Relaxed structures from a DFT study of the MnP-type NiSi(010) / 12.3 C atoms per nm² / MnP-type NiSi(010) junction

They can include metastable forms and reference structures, such as a clean host or a free molecule. Learned potentials proposed many of the starting structures, and made any amorphous part.

The stack (C7Ni58Si58), relaxed in r2SCAN under constraints:
123
Lattice="7.5596 0 0 0.6488 7.5317 0 0 0 38" pbc="T T F"
Si 1.579 0.156 6.5
Si 6.043 0.783 6.5
Ni 2.607 2.285 6.5
Ni 0.378 3.708 6.5
Si 5.683 3.921 6.5
Si 2.587 4.549 6.5
Ni 6.711 6.051 6.5
Ni 4.482 7.474 6.5
Ni 0 0 8.172
Si 4.123 1.502 8.172
Si 1.027 2.13 8.172
Ni 6.333 2.343 8.172
Ni 4.104 3.766 8.172
Si 0.668 5.268 8.172
Si 5.132 5.895 8.172
Ni 2.878 6.109 8.172
Si 1.579 0.156 9.844
Si 6.043 0.783 9.844
Ni 2.607 2.285 9.844
Ni 0.378 3.708 9.844
Si 5.683 3.921 9.844
Si 2.587 4.549 9.844
Ni 6.711 6.051 9.844
Ni 4.482 7.474 9.844
Ni 7.553 0.01 11.535
Si 4.138 1.503 11.501
Si 1.039 2.129 11.505
Ni 6.333 2.347 11.51
Ni 4.113 3.77 11.516
Si 0.651 5.28 11.523
Si 5.14 5.906 11.527
Ni 2.881 6.106 11.504
Si 1.63 0.193 13.135
Ni 0.358 3.676 13.14
Si 6.002 0.824 13.208
Ni 2.647 2.269 13.158
Si 5.682 3.926 13.188
Si 2.58 4.513 13.157
Ni 6.672 6.071 13.239
Ni 4.498 7.498 13.197
Ni 0.054 0.023 14.717
Si 0.729 5.233 14.747
Si 1.059 2.152 14.845
Ni 4.126 3.729 14.839
Ni 2.822 6.096 14.775
Ni 6.332 2.371 14.879
Si 5.045 6.066 14.932
Si 4.101 1.371 15.101
Ni 6.915 6.023 16.3
C 5.326 7.394 16.345
Si 1.657 0.086 16.537
Si 6.386 0.767 16.46
Ni 2.558 2.339 16.549
Ni 0.418 3.77 16.539
Si 5.689 4.077 16.47
Si 2.746 4.655 16.558
C 4.817 7.326 17.704
C 4.301 4.826 17.848
C 3.841 2.306 18.063
Ni 6.34 2.346 18.061
Si 1.015 2.114 18.217
Si 0.519 5.252 18.266
Ni 8.159 7.514 18.271
C 4.31 1.016 18.517
C 4.576 3.502 18.451
Ni 2.697 6.072 18.466
C 4.766 6.093 18.484
Si 5.797 0.734 19.799
Ni 7.716 3.658 19.919
Ni 6.366 5.946 19.863
Ni 2.375 2.237 20.05
Si 1.365 0.141 20.056
Si 5.491 3.775 20.063
Si 2.275 4.514 20.116
Ni 4.235 7.339 20.136
Si 0.768 2.078 21.649
Ni 6.066 2.209 21.592
Si 7.924 5.208 21.631
Si 3.864 1.423 21.698
Ni 3.854 3.688 21.68
Si 4.897 5.784 21.675
Ni 7.931 7.469 21.656
Ni 2.614 6.056 21.751
Si 1.303 0.096 23.341
Si 5.779 0.701 23.33
Ni 7.671 3.621 23.333
Si 5.428 3.816 23.335
Si 2.309 4.46 23.342
Ni 6.458 5.959 23.344
Ni 2.336 2.206 23.355
Ni 4.22 7.387 23.351
Si 3.867 1.415 25.012
Si 0.754 2.046 25.015
Ni 6.065 2.262 25.012
Ni 3.837 3.681 25.007
Si 7.965 5.181 25.012
Si 4.867 5.803 25.006
Ni 2.609 6.026 24.995
Ni 7.941 7.45 25.007
Si 1.315 0.069 26.677
Si 5.779 0.697 26.677
Ni 2.342 2.199 26.677
Ni 7.673 3.622 26.677
Si 5.419 3.835 26.677
Si 2.323 4.463 26.677
Ni 6.447 5.965 26.677
Ni 4.217 7.388 26.677
Si 3.859 1.416 28.349
Si 0.763 2.043 28.349
Ni 6.069 2.257 28.349
Ni 3.84 3.68 28.349
Si 7.963 5.182 28.349
Si 4.867 5.809 28.349
Ni 2.614 6.023 28.349
Ni 7.944 7.445 28.349
Si 1.315 0.069 30.021
Si 5.779 0.697 30.021
Ni 2.342 2.199 30.021
Ni 7.673 3.622 30.021
Si 5.419 3.835 30.021
Si 2.323 4.463 30.021
Ni 6.447 5.965 30.021
Ni 4.217 7.388 30.021

The stack (C7Ni57Si57), relaxed in r2SCAN under constraints:
121
Lattice="7.5596 0 0 0.6488 7.5317 0 0 0 38" pbc="T T F"
Si 1.579 0.156 6.5
Si 6.043 0.783 6.5
Ni 2.607 2.285 6.5
Ni 0.378 3.708 6.5
Si 5.683 3.921 6.5
Si 2.587 4.549 6.5
Ni 6.711 6.051 6.5
Ni 4.482 7.474 6.5
Ni 0 0 8.172
Si 4.123 1.502 8.172
Si 1.027 2.13 8.172
Ni 6.333 2.343 8.172
Ni 4.104 3.766 8.172
Si 0.668 5.268 8.172
Si 5.132 5.895 8.172
Ni 2.878 6.109 8.172
Si 1.579 0.156 9.844
Si 6.043 0.783 9.844
Ni 2.607 2.285 9.844
Ni 0.378 3.708 9.844
Si 5.683 3.921 9.844
Si 2.587 4.549 9.844
Ni 6.711 6.051 9.844
Ni 4.482 7.474 9.844
Ni 7.555 0.015 11.517
Si 4.117 1.502 11.512
Si 1.05 2.141 11.537
Ni 6.333 2.348 11.502
Ni 4.107 3.754 11.491
Si 0.63 5.285 11.523
Si 5.138 5.891 11.52
Ni 2.869 6.1 11.531
Si 2.572 4.463 13.107
Si 1.585 0.186 13.165
Si 6.003 0.804 13.173
Ni 0.36 3.697 13.172
Si 5.684 3.945 13.16
Ni 6.669 6.057 13.23
Ni 4.494 7.476 13.172
Ni 2.645 2.251 13.258
Ni 2.86 6.062 14.58
Ni 7.512 0.041 14.733
Si 0.939 2.077 14.812
Ni 4.187 3.819 14.845
Si 0.729 5.313 14.799
Ni 6.291 2.37 14.862
Si 4.173 1.381 14.992
Si 5.062 6.073 14.984
Ni 2.565 2.416 16.193
Si 2.686 4.629 16.37
Ni 6.884 6.07 16.428
C 5.176 7.433 16.416
Si 6.255 0.793 16.521
Ni 0.461 3.757 16.492
Si 5.782 4.053 16.451
C 3.613 0.12 17.571
C 3.415 1.602 17.793
Si 1.258 2.071 18.005
C 2.844 5.449 18.04
C 5.096 3.635 18.124
Si 0.813 5.356 18.088
Ni 0.026 0.073 18.211
Ni 6.528 2.269 18.191
C 4.407 2.451 18.193
C 3.36 6.819 18.24
Si 1.814 0.135 19.723
Ni 2.845 2.222 19.729
Ni 0.598 3.672 19.663
Si 5.899 4.067 19.745
Si 2.781 4.497 19.696
Si 6.14 0.704 19.783
Ni 4.715 7.355 19.826
Ni 7.023 6.004 19.854
Ni 6.53 2.339 21.321
Si 4.313 1.473 21.373
Si 1.241 2.111 21.365
Ni 4.296 3.749 21.368
Si 0.924 5.206 21.392
Si 5.309 5.87 21.387
Ni 3.056 6.061 21.417
Ni 0.883 7.514 21.381
Si 1.792 0.137 23.047
Si 6.255 0.768 23.008
Si 5.889 3.882 23.033
Ni 6.924 6.019 23.009
Ni 2.822 2.251 23.071
Ni 0.584 3.661 23.06
Si 2.788 4.505 23.065
Ni 4.695 7.445 23.071
Si 4.347 1.471 24.724
Si 1.233 2.09 24.721
Ni 6.539 2.31 24.707
Ni 4.317 3.735 24.717
Si 0.872 5.242 24.711
Si 5.353 5.858 24.705
Ni 3.09 6.08 24.714
Ni 0.852 7.505 24.701
Si 1.79 0.122 26.381
Si 6.254 0.749 26.381
Ni 2.817 2.251 26.381
Ni 0.588 3.674 26.381
Si 5.894 3.888 26.381
Si 2.798 4.515 26.381
Ni 6.922 6.017 26.381
Ni 4.692 7.44 26.381
Si 4.334 1.468 28.053
Si 1.238 2.096 28.053
Ni 6.544 2.309 28.053
Ni 4.315 3.732 28.053
Si 0.879 5.234 28.053
Si 5.342 5.862 28.053
Ni 3.089 6.075 28.053
Ni 0.86 7.498 28.053
Si 1.79 0.122 29.725
Si 6.254 0.749 29.725
Ni 2.817 2.251 29.725
Ni 0.588 3.674 29.725
Si 5.894 3.888 29.725
Si 2.798 4.515 29.725
Ni 6.922 6.017 29.725
Ni 4.692 7.44 29.725

The stack (C7Ni57Si57), relaxed in r2SCAN under constraints:
121
Lattice="7.5596 0 0 0.6488 7.5317 0 0 0 38" pbc="T T F"
Si 1.579 0.156 6.5
Si 6.043 0.783 6.5
Ni 2.607 2.285 6.5
Ni 0.378 3.708 6.5
Si 5.683 3.921 6.5
Si 2.587 4.549 6.5
Ni 6.711 6.051 6.5
Ni 4.482 7.474 6.5
Ni 0 0 8.172
Si 4.123 1.502 8.172
Si 1.027 2.13 8.172
Ni 6.333 2.343 8.172
Ni 4.104 3.766 8.172
Si 0.668 5.268 8.172
Si 5.132 5.895 8.172
Ni 2.878 6.109 8.172
Si 1.579 0.156 9.844
Si 6.043 0.783 9.844
Ni 2.607 2.285 9.844
Ni 0.378 3.708 9.844
Si 5.683 3.921 9.844
Si 2.587 4.549 9.844
Ni 6.711 6.051 9.844
Ni 4.482 7.474 9.844
Ni 7.556 0.01 11.514
Si 4.113 1.503 11.509
Si 1.024 2.153 11.53
Ni 6.326 2.346 11.526
Ni 4.097 3.769 11.51
Si 0.69 5.258 11.507
Si 5.123 5.881 11.491
Ni 2.872 6.11 11.503
Ni 6.729 6.052 13.111
Ni 4.48 7.445 13.143
Si 1.593 0.172 13.155
Si 5.971 0.786 13.189
Ni 2.606 2.272 13.199
Ni 0.403 3.75 13.239
Si 5.698 3.916 13.158
Si 2.605 4.57 13.212
Ni 7.516 0.033 14.718
Si 0.944 2.097 14.823
Ni 6.226 2.339 14.809
Ni 4.103 3.727 14.802
Si 5.223 5.805 14.803
Si 4.053 1.415 14.919
Si 0.669 5.378 14.88
Ni 2.979 6.195 14.855
C 3.206 0.339 16.311
Ni 0.421 3.695 16.369
Si 1.335 0.135 16.474
Si 5.769 3.818 16.48
Si 2.68 4.587 16.485
Ni 2.505 2.308 16.571
Ni 6.637 5.964 16.602
C 4.673 7.529 17.501
C 4.15 4.988 17.793
C 3.874 2.445 17.985
C 5.01 6.178 17.989
Si 0.622 2.125 18.083
C 4.734 3.653 18.096
Si 0.578 5.125 18.123
C 4.5 1.16 18.231
Ni 0.646 7.43 18.194
Ni 2.636 5.983 18.368
Si 5.949 0.861 19.432
Ni 6.451 6.022 19.463
Ni 2.491 2.215 19.628
Si 5.602 3.847 19.75
Ni 4.34 7.422 19.723
Si 1.462 0.171 19.823
Ni 7.811 3.655 19.834
Si 2.395 4.427 19.913
Ni 6.165 2.25 21.279
Si 5.028 5.866 21.309
Si 3.96 1.445 21.363
Si 0.912 2.068 21.369
Ni 3.989 3.706 21.396
Si 0.475 5.293 21.372
Ni 2.76 6.088 21.419
Ni 8.022 7.515 21.394
Si 1.427 0.118 23.043
Si 5.871 0.755 23.029
Ni 7.791 3.659 23.012
Si 5.552 3.871 23.033
Si 2.446 4.498 23.037
Ni 6.555 6.01 23.044
Ni 2.46 2.237 23.068
Ni 4.335 7.424 23.055
Si 3.985 1.456 24.714
Si 0.865 2.087 24.712
Ni 6.18 2.305 24.707
Ni 3.952 3.723 24.7
Si 0.517 5.217 24.697
Si 4.976 5.842 24.708
Ni 2.72 6.065 24.701
Ni 8.052 7.489 24.7
Si 1.425 0.111 26.372
Si 5.889 0.738 26.372
Ni 2.453 2.24 26.372
Ni 7.783 3.663 26.372
Si 5.529 3.876 26.372
Si 2.433 4.504 26.372
Ni 6.557 6.006 26.372
Ni 4.328 7.429 26.372
Si 3.969 1.457 28.044
Si 0.873 2.085 28.044
Ni 6.179 2.298 28.044
Ni 3.95 3.721 28.044
Si 0.514 5.223 28.044
Si 4.978 5.85 28.044
Ni 2.724 6.064 28.044
Ni 8.054 7.487 28.044
Si 1.425 0.111 29.716
Si 5.889 0.738 29.716
Ni 2.453 2.24 29.716
Ni 7.783 3.663 29.716
Si 5.529 3.876 29.716
Si 2.433 4.504 29.716
Ni 6.557 6.006 29.716
Ni 4.328 7.429 29.716

The stack (C7Ni60Si60), relaxed in r2SCAN under constraints:
127
Lattice="7.5596 0 0 0.6488 7.5317 0 0 0 38" pbc="T T F"
Si 1.579 0.156 6.5
Si 6.043 0.783 6.5
Ni 2.607 2.285 6.5
Ni 0.378 3.708 6.5
Si 5.683 3.921 6.5
Si 2.587 4.549 6.5
Ni 6.711 6.051 6.5
Ni 4.482 7.474 6.5
Ni 0 0 8.172
Si 4.123 1.502 8.172
Si 1.027 2.13 8.172
Ni 6.333 2.343 8.172
Ni 4.104 3.766 8.172
Si 0.668 5.268 8.172
Si 5.132 5.895 8.172
Ni 2.878 6.109 8.172
Si 1.579 0.156 9.844
Si 6.043 0.783 9.844
Ni 2.607 2.285 9.844
Ni 0.378 3.708 9.844
Si 5.683 3.921 9.844
Si 2.587 4.549 9.844
Ni 6.711 6.051 9.844
Ni 4.482 7.474 9.844
Ni 0.002 0.011 11.506
Si 4.113 1.51 11.513
Si 1.04 2.13 11.525
Ni 6.335 2.344 11.501
Ni 4.098 3.768 11.527
Si 0.687 5.289 11.494
Si 5.133 5.881 11.504
Ni 2.872 6.118 11.508
Ni 4.457 7.441 13.125
Si 1.546 0.18 13.222
Si 6.028 0.746 13.157
Ni 2.603 2.29 13.231
Ni 0.395 3.748 13.151
Si 5.707 3.907 13.173
Si 2.597 4.575 13.21
Ni 6.72 6.036 13.167
Si 4.156 1.424 14.81
Si 0.962 2.3 14.821
Ni 6.259 2.292 14.775
Ni 4.151 3.735 14.82
Si 5.113 5.835 14.811
Ni 7.537 0.04 14.915
Si 0.681 5.302 14.889
Ni 2.872 6.151 14.871
Ni 2.68 2.282 16.308
Ni 6.651 5.952 16.432
Si 2.89 4.576 16.548
Ni 4.453 7.386 16.459
Si 1.581 0.221 16.558
Si 5.82 3.739 16.574
Si 5.934 0.612 16.664
Ni 7.606 1.975 16.828
Ni 0.725 4.221 16.826
Si 3.945 1.372 18.124
Ni 4.027 3.682 18.273
Si 7.98 6.105 18.301
Si 3.628 6.108 18.433
C 1.977 7.108 18.415
Ni 6.007 1.869 18.713
Ni 5.841 6.901 18.707
C 0.386 1.958 18.803
Si 5.969 4.581 18.98
C 1.342 0.878 19.125
C 1.058 3.204 19.078
C 7.902 4.481 19.162
C 2.635 1.512 19.455
C 2.425 2.988 19.478
Si 6.259 0.057 20.622
Ni 4.226 5.91 20.704
Ni 7.433 2.047 20.912
Ni 5.375 3.547 20.944
Ni 1.695 7.388 20.902
Si 3.293 0.599 20.987
Si 3.172 3.822 20.95
Si 7.526 4.345 21.031
Si 2.494 5.791 22.359
Si 1.419 1.372 22.526
Si 5.925 1.939 22.524
Si 5.587 5.171 22.504
Ni 7.768 6.039 22.477
Ni 5.532 7.413 22.507
Ni 3.686 2.209 22.563
Ni 1.477 3.624 22.559
Ni 4.044 5.912 24.146
Si 6.476 0.021 24.186
Si 3.369 0.639 24.194
Ni 7.508 2.159 24.214
Ni 5.302 3.584 24.166
Si 3.049 3.816 24.183
Si 7.499 4.449 24.156
Ni 1.824 7.328 24.182
Si 1.47 1.368 25.845
Si 5.919 1.996 25.848
Ni 3.672 2.22 25.843
Ni 1.448 3.643 25.836
Si 5.571 5.139 25.837
Si 2.479 5.762 25.841
Ni 7.78 5.981 25.849
Ni 5.542 7.398 25.852
Si 6.481 0.025 27.51
Si 3.385 0.652 27.51
Ni 7.508 2.154 27.51
Ni 5.279 3.577 27.51
Si 3.026 3.791 27.51
Si 7.489 4.418 27.51
Ni 4.053 5.92 27.51
Ni 1.824 7.343 27.51
Si 1.466 1.371 29.182
Si 5.929 1.999 29.182
Ni 3.676 2.212 29.182
Ni 1.446 3.635 29.182
Si 5.57 5.137 29.182
Si 2.474 5.765 29.182
Ni 7.78 5.978 29.182
Ni 5.551 7.401 29.182
Si 6.481 0.025 30.854
Si 3.385 0.652 30.854
Ni 7.508 2.154 30.854
Ni 5.279 3.577 30.854
Si 3.026 3.791 30.854
Si 7.489 4.418 30.854
Ni 4.053 5.92 30.854
Ni 1.824 7.343 30.854

The stack (C7Ni58Si58), relaxed in r2SCAN under constraints:
123
Lattice="7.5596 0 0 0.6488 7.5317 0 0 0 38" pbc="T T F"
Si 1.579 0.156 6.5
Si 6.043 0.783 6.5
Ni 2.607 2.285 6.5
Ni 0.378 3.708 6.5
Si 5.683 3.921 6.5
Si 2.587 4.549 6.5
Ni 6.711 6.051 6.5
Ni 4.482 7.474 6.5
Ni 0 0 8.172
Si 4.123 1.502 8.172
Si 1.027 2.13 8.172
Ni 6.333 2.343 8.172
Ni 4.104 3.766 8.172
Si 0.668 5.268 8.172
Si 5.132 5.895 8.172
Ni 2.878 6.109 8.172
Si 1.579 0.156 9.844
Si 6.043 0.783 9.844
Ni 2.607 2.285 9.844
Ni 0.378 3.708 9.844
Si 5.683 3.921 9.844
Si 2.587 4.549 9.844
Ni 6.711 6.051 9.844
Ni 4.482 7.474 9.844
Ni 7.553 0.008 11.522
Si 4.132 1.511 11.5
Si 1.042 2.129 11.515
Ni 6.331 2.351 11.506
Ni 4.111 3.77 11.512
Si 0.65 5.285 11.52
Si 5.147 5.895 11.528
Ni 2.88 6.102 11.501
Si 1.602 0.161 13.148
Ni 0.354 3.687 13.127
Si 6.017 0.816 13.188
Ni 2.649 2.266 13.19
Si 5.677 3.942 13.201
Si 2.586 4.507 13.163
Ni 4.492 7.491 13.164
Ni 6.666 6.071 13.255
Ni 2.821 6.092 14.75
Ni 7.551 0.011 14.763
Si 1.002 2.107 14.783
Si 0.713 5.24 14.775
Ni 6.361 2.366 14.879
Ni 4.211 3.824 14.93
Si 4.221 1.419 14.978
Si 5.032 6.129 14.985
Ni 2.583 2.422 16.229
Si 1.758 0.097 16.414
Ni 6.836 6.046 16.407
C 5.285 7.527 16.39
Si 5.839 3.961 16.518
Si 6.35 0.799 16.618
Ni 0.557 3.783 16.551
Si 2.781 4.693 16.582
C 3.522 0.163 17.398
C 3.456 1.621 17.841
Si 1.421 2.019 18.165
Si 0.467 5.272 18.204
C 5.301 3.45 18.253
C 3.445 5.359 18.268
Ni 0.909 7.496 18.253
Ni 6.726 2.149 18.384
C 4.454 2.382 18.399
Ni 5.379 5.376 18.51
C 3.946 6.698 18.484
Ni 0.851 3.591 19.843
Ni 3.052 2.142 19.883
Si 2.992 4.453 19.897
Si 2.659 7.501 19.869
Si 6.355 0.602 19.987
Si 6.156 3.858 19.995
Ni 7.201 5.925 20.149
Ni 4.9 7.284 20.173
Si 4.523 1.413 21.604
Si 1.48 1.987 21.557
Ni 6.769 2.223 21.555
Ni 4.497 3.649 21.593
Si 1.138 5.088 21.623
Ni 1.084 7.407 21.615
Si 5.49 5.737 21.654
Ni 3.236 5.961 21.659
Si 6.469 0.664 23.246
Ni 7.131 5.91 23.244
Si 1.997 0.043 23.275
Ni 3.03 2.148 23.299
Ni 0.796 3.542 23.28
Si 6.102 3.766 23.266
Si 2.987 4.395 23.299
Ni 4.901 7.352 23.28
Si 4.552 1.363 24.949
Ni 6.748 2.204 24.946
Ni 4.526 3.63 24.947
Si 1.076 5.13 24.936
Si 5.557 5.759 24.929
Ni 3.296 5.974 24.938
Ni 1.061 7.397 24.929
Si 1.442 1.984 24.952
Si 1.998 0.016 26.61
Si 6.461 0.643 26.61
Ni 3.025 2.145 26.61
Ni 0.796 3.568 26.61
Si 6.102 3.781 26.61
Si 3.006 4.409 26.61
Ni 7.129 5.911 26.61
Ni 4.9 7.334 26.61
Si 4.542 1.362 28.282
Si 1.446 1.99 28.282
Ni 6.752 2.203 28.282
Ni 4.523 3.626 28.282
Si 1.087 5.128 28.282
Si 5.55 5.755 28.282
Ni 3.296 5.969 28.282
Ni 1.067 7.392 28.282
Si 1.998 0.016 29.954
Si 6.461 0.643 29.954
Ni 3.025 2.145 29.954
Ni 0.796 3.568 29.954
Si 6.102 3.781 29.954
Si 3.006 4.409 29.954
Ni 7.129 5.911 29.954
Ni 4.9 7.334 29.954

The stack (C7Ni57Si57), relaxed in r2SCAN under constraints:
121
Lattice="7.5596 0 0 0.6488 7.5317 0 0 0 38" pbc="T T F"
Si 1.579 0.156 6.5
Si 6.043 0.783 6.5
Ni 2.607 2.285 6.5
Ni 0.378 3.708 6.5
Si 5.683 3.921 6.5
Si 2.587 4.549 6.5
Ni 6.711 6.051 6.5
Ni 4.482 7.474 6.5
Ni 0 0 8.172
Si 4.123 1.502 8.172
Si 1.027 2.13 8.172
Ni 6.333 2.343 8.172
Ni 4.104 3.766 8.172
Si 0.668 5.268 8.172
Si 5.132 5.895 8.172
Ni 2.878 6.109 8.172
Si 1.579 0.156 9.844
Si 6.043 0.783 9.844
Ni 2.607 2.285 9.844
Ni 0.378 3.708 9.844
Si 5.683 3.921 9.844
Si 2.587 4.549 9.844
Ni 6.711 6.051 9.844
Ni 4.482 7.474 9.844
Si 4.109 1.508 11.522
Si 1.028 2.131 11.522
Ni 6.34 2.341 11.495
Ni 4.102 3.77 11.513
Si 0.668 5.252 11.515
Si 5.122 5.907 11.51
Ni 2.863 6.115 11.519
Ni 0.65 7.527 11.499
Si 5.744 3.932 13.119
Ni 6.742 6.046 13.139
Si 1.517 0.164 13.232
Si 6.029 0.762 13.151
Ni 2.574 2.277 13.207
Ni 0.399 3.696 13.236
Si 2.556 4.534 13.16
Ni 4.459 7.497 13.198
Ni 4.168 3.76 14.668
Si 5.131 5.917 14.728
Ni 2.883 6.101 14.695
Ni 6.271 2.285 14.82
Ni 7.439 0.027 14.864
Si 4.088 1.511 14.855
Si 0.964 2.033 14.887
Si 0.734 5.336 14.909
Ni 2.63 2.523 16.28
Ni 7.864 3.693 16.368
Si 5.657 3.83 16.441
Ni 6.608 5.996 16.477
C 4.413 6.196 16.491
Si 5.924 0.791 16.618
Si 3.157 4.745 16.559
C 3.94 1.077 17.071
C 3.961 7.292 17.305
Si 1.178 2.204 17.954
C 3.814 2.217 18.012
C 4.861 3.24 18.036
Si 0.582 5.231 18.006
Ni 0.043 0.051 18.059
C 2.483 5.476 18.13
Ni 6.578 2.274 18.174
C 2.895 6.907 18.189
Si 5.597 3.944 19.6
Ni 6.717 5.973 19.649
Si 6.038 0.683 19.65
Ni 2.656 2.277 19.654
Ni 0.353 3.704 19.73
Si 1.649 0.249 19.763
Si 2.53 4.535 19.752
Ni 4.523 7.448 19.751
Ni 7.559 0.006 21.319
Si 4.121 1.502 21.313
Si 1.027 2.141 21.329
Ni 6.307 2.336 21.267
Ni 4.083 3.767 21.318
Si 0.661 5.283 21.319
Si 5.096 5.886 21.267
Ni 2.845 6.118 21.417
Si 1.565 0.179 23.008
Si 6.029 0.789 22.959
Ni 2.604 2.28 23.019
Ni 0.353 3.701 22.988
Si 5.663 3.915 22.972
Si 2.557 4.527 23.012
Ni 6.688 6.045 22.958
Ni 4.478 7.471 23
Ni 6.311 2.341 24.65
Si 5.121 5.886 24.647
Ni 2.86 6.106 24.648
Ni 7.534 0.002 24.656
Si 4.121 1.493 24.662
Si 1.003 2.13 24.661
Ni 4.09 3.761 24.664
Si 0.639 5.268 24.652
Si 1.56 0.151 26.324
Si 6.024 0.778 26.324
Ni 2.588 2.28 26.324
Ni 0.359 3.703 26.324
Si 5.664 3.917 26.324
Si 2.568 4.544 26.324
Ni 6.692 6.046 26.324
Ni 4.463 7.469 26.324
Si 4.104 1.497 27.996
Si 1.008 2.125 27.996
Ni 6.314 2.338 27.996
Ni 4.085 3.761 27.996
Si 0.649 5.263 27.996
Si 5.113 5.891 27.996
Ni 2.859 6.104 27.996
Ni 8.189 7.527 27.996
Si 1.56 0.151 29.668
Si 6.024 0.778 29.668
Ni 2.588 2.28 29.668
Ni 0.359 3.703 29.668
Si 5.664 3.917 29.668
Si 2.568 4.544 29.668
Ni 6.692 6.046 29.668
Ni 4.463 7.469 29.668

The stack (C7Ni59Si59), relaxed in r2SCAN under constraints:
125
Lattice="7.5596 0 0 0.6488 7.5317 0 0 0 38" pbc="T T F"
Si 1.579 0.156 6.5
Si 6.043 0.783 6.5
Ni 2.607 2.285 6.5
Ni 0.378 3.708 6.5
Si 5.683 3.921 6.5
Si 2.587 4.549 6.5
Ni 6.711 6.051 6.5
Ni 4.482 7.474 6.5
Ni 0 0 8.172
Si 4.123 1.502 8.172
Si 1.027 2.13 8.172
Ni 6.333 2.343 8.172
Ni 4.104 3.766 8.172
Si 0.668 5.268 8.172
Si 5.132 5.895 8.172
Ni 2.878 6.109 8.172
Si 1.579 0.156 9.844
Si 6.043 0.783 9.844
Ni 2.607 2.285 9.844
Ni 0.378 3.708 9.844
Si 5.683 3.921 9.844
Si 2.587 4.549 9.844
Ni 6.711 6.051 9.844
Ni 4.482 7.474 9.844
Ni 7.559 0.001 11.508
Si 4.126 1.505 11.514
Si 1.025 2.131 11.516
Ni 6.336 2.347 11.505
Ni 4.1 3.77 11.518
Si 0.671 5.264 11.511
Si 5.133 5.895 11.509
Ni 2.868 6.113 11.515
Si 1.549 0.177 13.2
Si 6.055 0.778 13.172
Ni 2.596 2.278 13.18
Ni 0.393 3.721 13.205
Si 5.713 3.929 13.154
Si 2.554 4.547 13.174
Ni 6.728 6.046 13.17
Ni 4.471 7.459 13.153
Si 4.177 1.496 14.793
Ni 6.335 2.357 14.83
Ni 4.116 3.761 14.756
Si 5.12 5.848 14.818
Ni 2.851 6.103 14.81
Ni 7.521 0.041 14.906
Si 1.023 2.177 14.901
Si 0.629 5.285 14.981
Ni 4.513 7.422 16.337
Si 1.687 0.227 16.364
Ni 2.736 2.268 16.351
Si 2.63 4.528 16.439
Si 5.623 3.869 16.507
Ni 6.645 6.034 16.498
Si 5.913 0.807 16.579
Ni 0.413 3.648 16.572
Ni 3.965 3.984 18.168
Si 3.574 6.385 18.197
C 1.928 7.438 18.236
Ni 5.968 2.289 18.296
Si 7.888 6.54 18.378
C 0.298 2.336 18.558
Ni 5.768 7.295 18.621
C 1.358 1.314 18.708
C 0.941 3.618 18.671
Si 5.911 4.958 18.701
C 2.605 2.001 18.973
C 7.795 4.842 19.044
C 2.324 3.388 19.09
Si 4.228 1.55 19.779
Ni 1.158 0.03 20.392
Ni 4.22 6.079 20.379
Si 6.392 0.106 20.528
Ni 5.282 3.595 20.53
Ni 7.44 2.157 20.612
Si 3.104 4.091 20.619
Si 7.463 4.415 20.826
Si 2.539 6.079 22.002
Si 1.521 1.463 22.104
Ni 3.687 2.334 22.102
Si 5.559 5.277 22.147
Si 5.909 2.057 22.204
Ni 1.522 3.757 22.235
Ni 7.821 6.144 22.231
Ni 5.543 7.521 22.255
Si 3.384 0.812 23.803
Ni 7.55 2.263 23.831
Ni 5.325 3.701 23.837
Si 3.094 3.935 23.834
Si 7.511 4.539 23.838
Ni 4.058 6.056 23.804
Si 6.512 0.155 23.861
Ni 1.856 7.473 23.861
Ni 4.917 0.002 25.492
Si 1.506 1.504 25.503
Si 5.959 2.128 25.496
Ni 3.705 2.348 25.501
Ni 1.479 3.766 25.484
Si 5.59 5.272 25.495
Si 2.511 5.885 25.491
Ni 7.808 6.102 25.502
Si 6.509 0.152 27.164
Si 3.413 0.78 27.164
Ni 7.536 2.282 27.164
Ni 5.307 3.705 27.164
Si 3.053 3.918 27.164
Si 7.517 4.545 27.164
Ni 4.081 6.048 27.164
Ni 1.852 7.47 27.164
Si 1.493 1.499 28.836
Si 5.957 2.126 28.836
Ni 3.703 2.34 28.836
Ni 1.474 3.762 28.836
Si 5.598 5.265 28.836
Si 2.502 5.892 28.836
Ni 7.808 6.105 28.836
Ni 5.578 7.528 28.836
Si 6.509 0.152 30.508
Si 3.413 0.78 30.508
Ni 7.536 2.282 30.508
Ni 5.307 3.705 30.508
Si 3.053 3.918 30.508
Si 7.517 4.545 30.508
Ni 4.081 6.048 30.508
Ni 1.852 7.47 30.508
